Relaxed structures: amorphous Si64Ge27B9 oxide

A learned potential made each cell by melting and quenching, and DFT then relaxed it at 0 K.

A cell of the glass, with its volume free (B4Ge9O68Si22), relaxed in r2SCAN+rVV10:
103
Lattice="11.538 0 0 0 11.538 0 0 0 11.538" pbc="T T T"
O 4.315 3.931 0.104
O 7.826 7.35 0.369
O 4.445 11.048 0.625
Si 3.35 0.775 0.779
O 8.638 2.335 0.866
O 1.918 0.052 1.021
O 5.386 6.545 1.111
O 2.304 8.906 1.149
O 6.059 9.162 1.123
O 6.888 0.361 1.2
O 2.661 6.127 1.402
Si 6.566 7.628 1.364
O 1.355 3.642 1.489
Si 7.521 1.721 1.833
Si 1.564 10.232 1.815
O 11.501 9.872 1.926
O 3.869 1.626 2.023
O 6.316 2.797 2.024
O 0.438 7.306 2.044
Si 2.067 7.507 1.974
Ge 5.984 10.656 2.038
Ge 2.49 4.664 2.366
Si 4.853 2.718 2.719
O 4.108 4.151 2.7
Si 11.157 8.502 2.793
O 6.978 7.51 2.918
O 9.624 8.12 2.976
O 8.231 1.324 3.239
O 7.831 10.238 3.159
O 2.115 10.339 3.352
O 2.661 7.794 3.489
O 5.209 10.962 3.511
Ge 8.127 8.547 3.695
O 1.831 5.004 3.957
Si 8.255 0.001 4.153
O 5.071 2.308 4.246
O 0.319 8.644 4.248
Si 1.921 9.009 4.294
O 9.749 11.131 4.638
O 2.554 2.499 5.139
O 7.193 0.079 5.344
B 10.763 0.105 5.411
Ge 1.68 4.01 5.379
O 7.748 8.358 5.372
O 5.443 9.113 5.376
Si 4.072 1.938 5.466
Ge 5.571 10.877 5.537
B 6.367 8.154 5.604
O 4.11 0.338 5.669
O 10.737 1.409 5.818
O 11.478 4.193 5.809
O 2.272 9.234 5.842
O 0.26 10.859 5.776
O 5.984 6.893 5.985
O 4.714 2.692 6.725
Si 1.174 10.009 6.772
B 5.108 6.569 6.973
O 1.96 4.494 7.104
O 4.685 5.285 7.136
Si 10.413 1.831 7.348
O 8.905 2.434 7.269
Si 0.339 4.316 7.422
O 5.822 10.765 7.362
O 0.282 8.961 7.645
Si 5.044 3.849 7.773
O 1.965 10.944 7.829
O 4.702 7.555 7.861
O 11.46 2.865 8.028
O 6.639 3.985 8.131
O 10.544 0.49 8.253
O 11.203 5.428 8.365
Ge 7.754 2.724 8.544
O 8.286 10.784 8.476
Si 6.735 11.274 8.557
O 6.721 1.353 8.792
O 4.224 3.385 9.087
B 2.312 10.549 9.092
Si 0.152 8.985 9.271
Si 9.624 11.175 9.282
Si 5.086 7.424 9.416
O 6.719 7.343 9.536
O 3.471 11.041 9.596
O 10.409 9.849 9.735
Si 10.779 6.091 9.787
O 9.168 6.29 9.835
O 1.521 9.691 9.825
O 8.813 3.083 9.899
O 11.531 7.514 9.882
O 4.467 6.044 10.003
O 6.247 10.66 9.996
O 1.925 3.784 10.286
O 4.433 8.558 10.364
Si 3.435 3.207 10.452
Si 7.732 6.505 10.51
Ge 4.683 10.252 10.549
O 9.331 0.566 10.579
O 6.967 5.093 10.893
O 3.3 1.689 11.002
Si 9.465 2.118 11.038
O 11.228 5.222 11.079
O 11.036 2.455 11.288
Ge 0.604 3.787 11.435
Ge 5.286 5.343 11.379

A cell of the glass, with its volume free (B2Ge10O67Si22), relaxed in r2SCAN+rVV10:
101
Lattice="11.4675 0 0 0 11.4675 0 0 0 11.4675" pbc="T T T"
O 3.862 3.989 0.071
Si 5.067 5.076 0.07
O 9.494 8.911 0.119
Si 2.284 10.037 0.068
O 8.36 6.112 0.249
Ge 8.091 7.835 0.17
Si 7.229 0.097 0.407
O 4.484 6.549 0.385
O 2.844 8.567 0.4
O 6.08 1.233 0.471
Ge 9.427 2.097 0.591
O 11.119 4.987 0.565
O 8.494 3.53 0.833
Si 0.383 6.406 0.852
O 1.967 6.158 1.049
Si 3.214 7.19 1.123
O 6.206 4.762 1.163
Si 7.823 4.923 1.235
O 2.65 10.974 1.315
O 4.109 1.724 1.63
B 5.468 1.754 1.573
O 7.233 8.17 1.674
O 7.357 10.92 1.898
O 9.958 1.475 2.128
O 11.299 7.274 2.129
Si 3.246 0.576 2.355
O 6.26 2.263 2.575
O 3.506 7.415 2.709
O 8.188 5.265 2.776
Ge 7.273 9.466 2.861
O 1.986 1.201 3.096
O 0.28 3.237 3.117
Si 10.386 2.343 3.422
O 4.29 11.356 3.382
B 5.827 2.894 3.713
O 3.33 4.919 3.652
Ge 0.278 7.728 3.767
O 5.854 9.361 3.883
O 9.118 3.095 3.998
Si 3.086 6.499 3.977
O 0.926 9.35 4.033
O 8.588 9.414 4.018
Si 1.142 2.152 4.064
Si 8.143 4.352 4.114
O 4.569 2.658 4.192
O 6.645 3.764 4.365
O 1.517 6.665 4.357
Si 4.732 10.333 4.542
O 11.186 1.457 4.561
Si 3.499 3.725 4.756
O 10.339 7.592 4.752
O 3.382 9.55 4.983
O 2.116 2.951 5.075
O 8.636 5.256 5.34
O 3.989 6.917 5.266
Si 9.186 8.597 5.295
Si 1.835 9.913 5.268
O 1.613 0.074 5.573
O 5.324 11.106 5.853
O 4.048 4.454 6.077
O 6.297 5.947 6.099
O 8.092 7.72 6.086
Si 4.713 5.927 6.306
Si 7.854 6.161 6.415
O 9.767 9.568 6.446
O 1.357 9.478 6.797
O 8.85 3.138 7.215
Ge 0.975 11.198 7.224
Ge 5.686 11.29 7.543
O 7.106 0.854 7.671
O 5.943 3.457 7.674
O 10.82 11.373 7.847
O 8.384 5.802 7.924
O 4.523 6.116 7.902
Ge 7.381 2.524 8.039
Si 9.95 9.993 7.996
O 6.065 9.747 8.289
O 1.874 0.642 8.365
O 4.476 0.599 8.513
Ge 9.085 4.31 8.572
Ge 4.974 4.57 8.627
O 8.565 10.176 8.793
O 3.486 3.741 8.936
O 10.809 8.957 8.932
Si 3.118 0.502 9.387
O 10.572 4.628 9.404
Si 7.195 9.621 9.458
O 7.993 3.267 9.567
O 5.784 5.052 10.089
O 7.312 8.116 10.077
O 3.032 10.573 10.2
Si 2.921 3.32 10.389
O 2.986 1.705 10.458
O 1.421 3.876 10.467
Si 11.318 4.011 10.735
Ge 10.996 8.826 10.664
O 6.777 10.525 10.735
O 0.175 7.246 10.948
O 10.758 2.525 11.039
O 8.611 0.751 11.346
O 0.671 10.002 11.28

A cell of the glass, with its volume free (B4Ge9O68Si22), relaxed in r2SCAN+rVV10:
103
Lattice="11.6947 0 0 0 11.6947 0 0 0 11.6947" pbc="T T T"
Si 7.728 2.624 0.31
O 10.885 8.349 0.534
O 9.593 6.371 0.67
B 9.685 7.745 0.745
O 3.886 1.88 0.775
Ge 2.496 2.967 0.874
O 1.226 1.142 1.007
O 8.62 8.56 1.023
O 7.605 4.035 1.086
O 6.073 9.133 1.197
Ge 5.167 10.618 1.197
O 8.172 1.363 1.259
Ge 8.382 5.488 1.606
O 7.01 6.597 1.687
O 3.555 10.175 1.734
Si 7.244 8.213 1.81
O 2.088 3.944 2.114
O 5.786 0.208 2.234
O 10.656 0.315 2.212
Si 0.528 0.65 2.447
O 9.918 3.015 2.438
Ge 9.311 1.382 2.552
O 1.274 10.99 2.863
O 9.3 5.199 3.098
Si 2.814 10.577 3.124
B 10.054 4.072 3.314
O 7.493 8.489 3.384
O 0.722 1.827 3.5
Si 5.21 0.305 3.749
O 3.579 0.184 3.763
O 8.64 0.961 4.123
O 2.785 9.32 4.135
O 10.95 3.971 4.341
O 5.669 10.517 4.295
O 5.667 1.72 4.392
Si 0.164 2.674 4.754
Si 8.002 7.878 4.783
O 7.53 6.336 4.942
O 9.6 8.042 4.951
O 0.406 8.735 5.172
O 10.235 10.627 5.156
Ge 9.648 0.531 5.516
Si 1.982 8.884 5.466
Ge 6.083 2.872 5.631
O 1.417 3.137 5.638
O 7.752 3.572 5.553
Si 10.608 9.121 5.632
O 10.955 1.662 5.658
O 5.567 4.59 5.699
Si 7.141 5.1 5.902
O 7.324 8.795 5.945
Ge 6.023 9.925 5.886
O 2.637 7.483 5.956
O 2.136 10.068 6.602
O 6.385 11.48 6.553
O 4.757 9.213 6.842
O 8.802 0.647 7.017
O 2.523 5.058 7.004
Si 1.587 3.764 7.107
O 5.577 2.2 7.158
O 10.503 9.043 7.242
Si 2.778 6.601 7.298
O 7.546 5.531 7.407
O 0.168 4.303 7.641
Si 5.66 0.682 7.708
Ge 3.526 10.172 7.653
O 4.159 0.076 7.925
O 4.241 6.663 8.026
O 2.251 2.631 8.053
B 10.733 4.037 8.333
Si 8.293 0 8.424
O 1.759 7.285 8.389
O 8.36 10.08 8.412
Si 9.522 8.95 8.52
O 9.887 5.069 8.557
Si 8.544 5.915 8.625
O 8.873 7.486 8.593
O 10.491 2.773 8.779
O 6.803 0.539 8.862
O 3.121 9.479 9.181
O 9.312 0.534 9.552
Si 4.632 6.639 9.597
Ge 2.605 2.126 9.656
Si 2.311 8.148 9.659
O 4.31 1.809 9.849
O 10.405 9.259 9.826
O 6.122 7.309 9.861
Si 9.893 1.957 10.029
O 7.77 5.531 10.016
O 1.709 0.657 10.079
O 5.319 5.218 10.128
B 6.499 5.972 10.097
O 3.396 7.216 10.45
O 1.142 8.557 10.63
O 8.788 2.823 10.802
O 2.087 3.297 10.863
O 11.093 1.618 11.041
Si 11.456 9.253 11.039
Si 0.599 0.581 11.254
Si 4.93 1.41 11.31
O 6.303 2.216 11.421
O 5.114 11.471 11.37
O 0.097 10.774 11.478

A cell of the glass, with its volume free (B2Ge9O65Si22), relaxed in r2SCAN+rVV10:
98
Lattice="11.6186 0 0 0 11.6186 0 0 0 11.6186" pbc="T T T"
O 2.768 0.589 0.276
O 11.214 10.557 0.419
O 6.52 5.785 0.528
O 9.943 1.999 0.601
O 10.96 6.384 0.713
O 7.338 1.33 0.913
O 4.778 9.022 0.995
O 4.325 2.348 1.292
Si 8.82 1.366 1.587
O 9.6 8.84 1.639
Si 10.239 10.323 1.674
O 4.19 4.993 1.812
O 9.092 11.404 1.799
Si 5.786 5.431 1.928
Ge 2.866 11.505 1.886
O 2.14 9.911 2.074
B 4.83 9.754 2.16
O 4.547 11.101 2.179
Si 4.577 3.479 2.392
Ge 11.038 6.557 2.441
O 6.168 3.934 2.537
B 8.89 8.146 2.602
O 0.693 7.666 2.932
O 9.015 2.081 3.013
O 6.017 6.616 2.968
O 7.694 8.611 3.031
O 11.139 10.368 3.009
O 2.226 0.912 3.117
O 11.391 4.999 3.075
O 9.45 7.001 3.09
Ge 0.946 9.362 3.219
O 5.176 9.148 3.323
Si 6.303 8.038 3.648
O 3.844 2.975 3.736
O 1.263 3.134 4.054
Si 2.507 2.127 4.15
Si 0.093 4.175 4.424
Ge 9.815 1.799 4.545
O 11.291 0.84 4.788
O 1.113 9.787 4.914
O 10.389 3.39 4.968
O 6.288 7.842 5.241
O 8.553 1.002 5.456
Ge 11.444 10.853 5.506
O 2.688 1.511 5.643
O 0.627 5.188 5.574
O 9.794 10.239 5.603
O 7.204 10.348 6.005
Si 8.585 11.168 6.192
Ge 6.485 8.893 6.613
Si 1.346 4.907 6.993
O 2.716 5.773 7.078
Si 2.594 2.057 7.174
O 1.592 3.322 7.161
O 0.266 10.951 7.185
O 7.465 5.008 7.363
O 5.285 6.455 7.483
O 5.048 9.358 7.454
O 4.063 2.581 7.618
O 7.46 7.847 7.665
O 8.76 11.476 7.75
Si 6.835 6.368 7.916
O 2.648 10.03 8.097
O 2.042 0.935 8.205
O 0.375 5.326 8.2
Si 3.83 6.223 8.163
O 9.585 4.03 8.298
Si 1.422 11.055 8.297
Si 3.917 9.195 8.606
O 3.457 7.648 8.827
Ge 7.863 4.117 8.912
O 6.319 3.205 9.081
Ge 4.589 3.381 9.078
Si 10.788 4.784 9.106
O 4.042 5.046 9.249
Si 9.065 0.163 9.276
O 10.117 1.378 9.465
O 7.148 5.941 9.554
O 0.716 10.634 9.7
O 10.179 6.104 9.796
O 9.663 10.434 9.927
O 7.704 0.607 10.013
O 4.477 9.773 10.025
O 11.277 3.75 10.285
O 3.588 2.709 10.362
Si 11.103 9.999 10.517
Ge 9.925 2.686 10.624
O 8.408 3.597 10.551
O 11.034 8.39 10.614
O 6.2 7.988 10.687
O 5.272 0.907 10.94
Si 7.147 6.742 11.016
Si 10.213 7.072 11.069
Si 5.503 9.348 11.203
Si 6.757 0.436 11.3
O 8.618 7.245 11.402
Si 3.963 1.647 11.506
O 6.64 10.451 11.552

A cell of the glass, with its volume free (B4Ge9O66Si21), relaxed in r2SCAN+rVV10:
100
Lattice="11.6631 0 0 0 11.6631 0 0 0 11.6631" pbc="T T T"
O 9.956 0.298 0.135
Si 9.934 1.886 0.13
Si 10.298 10.4 0.115
O 11.485 2.468 0.157
Ge 6.215 5.056 0.282
O 2.724 11.053 0.313
O 4.184 1.593 0.949
Si 2.954 9.549 0.886
O 7.615 5.826 1.085
O 8.884 2.444 1.224
O 10.894 10.057 1.594
O 1.66 9.133 1.735
O 4.314 9.538 1.724
O 5.432 4.772 1.87
O 6.626 10.615 2.216
Si 4.786 1.625 2.461
O 6.372 1.984 2.469
Ge 8.086 1.766 2.623
Ge 6.655 5.848 2.597
Si 0.447 9.696 2.625
O 8.604 0.112 2.833
Si 5.143 10.369 2.811
B 7.872 10.627 2.777
O 6.062 7.442 2.946
O 4.513 0.155 3.099
O 8.404 9.494 3.282
O 3.966 2.636 3.406
O 11.415 2.704 3.483
O 11.621 8.525 3.627
O 1.097 10.882 3.578
O 9.086 7.075 3.823
O 7.59 5.22 3.929
B 8.882 5.741 3.928
O 8.722 2.573 4.03
O 9.952 4.928 3.978
O 5.14 9.544 4.198
Si 10.119 3.354 4.287
Si 5.732 8.062 4.417
Si 8.56 8.449 4.485
Si 3.723 3.037 4.951
Ge 0.594 2.501 5.056
O 4.652 7.099 5.111
O 2.131 3.287 5.204
O 4.535 4.416 5.212
O 7.132 8.213 5.234
Si 1.36 11.141 5.184
Ge 11.374 8.625 5.354
O 9.662 8.962 5.543
O 0.63 0.861 5.584
O 2.898 11.286 5.729
O 10.799 3.218 5.797
O 4.261 1.867 5.95
Si 4.667 5.787 6.045
O 0.661 9.933 6.001
O 0.337 7.156 6.106
Si 3.649 0.613 6.796
O 6.083 5.866 6.835
O 3.425 5.887 7.082
O 8.612 6.6 7.37
B 11.606 7.138 7.409
O 4.806 11.479 7.653
O 2.569 1.246 7.834
O 10.718 8.142 7.799
Si 7.304 5.782 7.874
O 7.484 4.212 8.25
O 0.29 6.204 8.327
Si 9.327 7.617 8.459
O 6.089 1.911 8.772
Ge 3.852 5.948 8.764
O 8.456 8.898 8.851
O 4.666 4.411 9.049
O 4.68 7.512 8.991
Ge 5.72 0.25 9.105
Si 1.681 1.206 9.179
O 0.57 2.388 9.163
Ge 6.198 3.553 9.252
O 7.005 6.497 9.309
O 1.549 9.138 9.346
O 0.961 11.435 9.307
O 7.199 11.054 9.48
O 9.765 6.701 9.734
Si 11.288 6.147 9.848
O 2.501 6.175 9.806
B 0.746 10.178 9.781
Si 5.875 7.372 10.082
Si 7.767 9.66 10.106
O 9.694 2.496 10.266
Si 11.264 3.042 10.278
O 11.351 4.624 10.275
Ge 1.917 7.737 10.368
O 2.639 1.51 10.456
O 4.815 0.021 10.569
O 6.497 8.76 10.602
O 11.405 9.951 10.687
O 0.385 7.102 10.925
O 6.528 3.655 10.976
O 5.306 6.377 11.232
O 8.854 9.76 11.32
Si 3.593 0.654 11.43
O 3.119 8.392 11.434

A cell of the glass, with its volume free (B2Ge9O65Si22), relaxed in r2SCAN+rVV10:
98
Lattice="11.5262 0 0 0 11.5262 0 0 0 11.5262" pbc="T T T"
Si 3.93 3.94 0.088
Si 5.264 6.635 0.069
O 10.49 5.188 0.196
B 3.294 8.579 0.232
O 4.55 8.069 0.279
O 3.053 9.825 0.76
Si 10.812 10.691 1.006
O 10.351 0.702 1.109
Si 10.093 2.274 1.105
O 11.486 3.121 1.393
O 6.047 6.143 1.395
Si 11.261 4.736 1.565
O 9.619 9.754 1.61
O 3.819 3.779 1.678
O 1.053 5.654 1.828
O 8.376 7.316 1.799
O 11.022 7.639 1.795
O 0.657 10.494 1.857
Si 2.107 9.81 2.075
O 9.034 2.687 2.272
Si 9.605 8.264 2.257
O 1.99 8.218 2.428
Si 7.223 6.381 2.466
Si 0.827 7.104 2.555
O 10.315 4.883 2.897
O 2.452 1.792 3.024
O 7.743 4.934 3.001
Ge 3.167 3.36 3.209
Si 9.018 3.964 3.282
O 2.916 10.549 3.261
O 6.612 7.224 3.721
O 9.606 8.312 3.867
Ge 2.77 0.499 4.142
O 2.124 4.545 4.069
O 0.584 6.964 4.153
O 4.341 3.67 4.538
O 4.053 6.338 4.588
O 9.057 3.342 4.78
O 4.281 0.874 4.926
O 0.823 9.802 4.997
Si 3.393 4.923 5.067
Ge 5.666 6.714 5.086
O 1.559 0.473 5.404
Si 9.268 7.924 5.389
Ge 0.612 8.124 5.454
O 8.713 6.418 5.607
O 6.082 10.423 5.685
O 8.153 8.96 5.856
B 1.1 10.804 5.897
O 6.377 5.361 5.951
Ge 4.985 0.083 6.294
O 5.663 7.953 6.301
O 10.614 8.036 6.273
Si 9.204 3.055 6.368
O 1.918 7.667 6.499
Si 6.699 9.173 6.49
O 3.079 5.039 6.654
Si 7.794 5.649 6.699
O 10.753 3.043 6.837
O 8.492 1.719 6.945
O 8.466 4.268 7.141
O 5.979 1.115 7.23
O 0.388 5.347 7.32
O 0.994 10.634 7.256
O 3.808 10.798 7.292
Ge 1.929 6.151 7.372
Si 7.358 1.308 8.04
Si 0.031 3.892 7.96
O 7.665 6.505 8.083
O 6.984 9.405 8.067
O 9.819 9.996 8.238
O 1.409 3.121 8.309
Ge 2.392 10.866 8.301
O 4.255 2.751 8.633
Si 8.26 10.039 8.838
O 7.874 0.076 8.947
O 5.966 4.756 8.975
O 2.298 6.681 8.981
O 6.952 2.421 9.134
O 2.403 9.411 9.238
Ge 2.66 2.454 9.302
O 10.65 4.134 9.269
O 2.359 0.723 9.378
Si 5.604 3.248 9.422
Si 7.121 5.796 9.448
O 0.083 8.035 9.549
Si 1.717 8.019 9.718
Ge 10.429 9.307 9.766
O 8.335 5.044 10.219
O 8.674 9.179 10.204
O 6.369 6.832 10.425
Si 9.726 4.304 10.575
O 2.629 3.278 10.858
O 5.252 3.186 11.017
O 11.146 10.347 10.975
O 9.503 2.813 11.208
O 2.228 7.866 11.238
O 4.13 5.516 11.276
